Relaxed point defects in N6Y8Al3 (P-3m1)

Each is one defect in a periodic cell, named by the atoms that it adds and removes. Nearby atoms may have rearranged, and its site needn't be the most stable one. Unless it was free, the lattice is the bulk crystal's, which may come from another functional.

One Al vacancy (Al17N36Y48), relaxed in r2SCAN:
101
Lattice="0 0 -13.2866 10.5472 6.0894 -13.2866 10.5472 -6.0894 13.2866" pbc="T T T"
Al 10.524 3.603 -19.896
Y 8.803 3.015 -17.383
Y 12.316 3.045 -17.358
N 3.521 2.027 -16.108
N 7.034 2.035 -16.123
N 10.549 2.02 -16.109
N 14.078 2.028 -16.147
N 8.798 5.063 -16.147
N 12.298 5.077 -16.139
Y 1.742 1.001 -14.676
Y 5.277 1.013 -14.656
Y 8.775 1.015 -14.66
Y 12.333 1.009 -14.664
Y 15.806 1.005 -14.681
Y 19.356 0.994 -14.664
Y 10.548 4.078 -14.681
Y 7.037 4.059 -14.627
Y 14.066 4.055 -14.627
N 10.553 0.001 -13.286
N 14.068 0 -13.286
N 8.792 3.046 -13.288
N 12.308 3.042 -13.288
N 15.82 3.042 -13.288
N 10.549 6.085 -13.286
Y 10.551 2.035 -11.958
Y 17.576 2.024 -11.958
Y 7.033 2.024 -11.908
Y 14.07 2.012 -11.891
Y 8.809 5.077 -11.891
Y 12.289 5.081 -11.901
N 5.263 1.021 -10.454
N 8.786 1.005 -10.458
N 7.04 4.05 -10.459
N 1.75 1.01 -10.433
N 12.305 1.005 -10.441
N 15.82 1.013 -10.434
N 10.548 4.062 -10.434
Y 10.547 -0.007 -9.258
Y 3.516 -0.003 -9.219
Y 17.579 0.003 -9.222
Y 5.276 3.046 -9.219
Y 8.806 3.02 -9.201
Y 12.303 3.043 -9.222
Y 6.992 0.023 -9.071
Y 14.057 0.003 -8.971
Al 5.019 -1.318 -6.679
Al 16.256 -1.304 -6.677
Al 2.225 -1.247 -6.677
Al 11.745 -1.239 -6.669
Al 18.919 -1.202 -6.687
Al 7.167 2.402 -6.679
Al 14.016 2.485 -6.687
Al 14.008 -2.465 -6.6
Al 7.591 -1.927 -6.617
Al 8.98 0.479 -6.617
Al 4.848 1.26 -6.615
Al 11.681 1.289 -6.616
Al 16.205 1.263 -6.609
Y 14.061 0.005 -4.313
Y 21.089 -0.001 -4.313
Y 6.979 0.03 -4.212
Y 5.306 -3.042 -4.096
Y 12.294 -3.038 -4.064
Y 15.82 -3.039 -4.067
Y 3.51 -0.002 -4.067
Y 17.583 -0.01 -4.071
Y 8.799 -3.038 -4.02
Y 10.546 -0.011 -4.02
N 15.815 -1.01 -2.852
N 7.041 -4.056 -2.823
N 10.547 -4.07 -2.837
N 5.271 -1.019 -2.837
N 8.786 -1.013 -2.824
N 12.314 -1.01 -2.837
Y 7.024 -2.017 -1.373
Y 14.067 -2.009 -1.389
Y 10.555 -2.035 -1.316
N 8.792 -3.05 0
N 12.306 -3.045 0.005
N 15.821 -3.042 0
N 3.513 -0.001 0
N 7.031 0 -0.002
N 17.582 -0.001 -0.002
Y 14.061 -4.059 1.338
Y 10.554 -4.089 1.384
Y 5.279 -1.013 1.378
Y 8.773 -1.005 1.362
Y 12.334 -1.006 1.384
Y 15.807 -1.005 1.386
N 8.798 -5.07 2.845
N 3.528 -2.032 2.828
N 7.039 -2.022 2.828
N 10.541 -2.026 2.818
N 14.063 -2.02 2.854
Y 8.796 -3.041 4.029
Y 5.303 -3.047 4.086
Y 12.308 -3.047 4.079
Y 10.542 -6.085 4.315
Al 10.461 -3.463 6.618
Al 12.655 -4.81 6.687
Al 8.24 -4.672 6.671
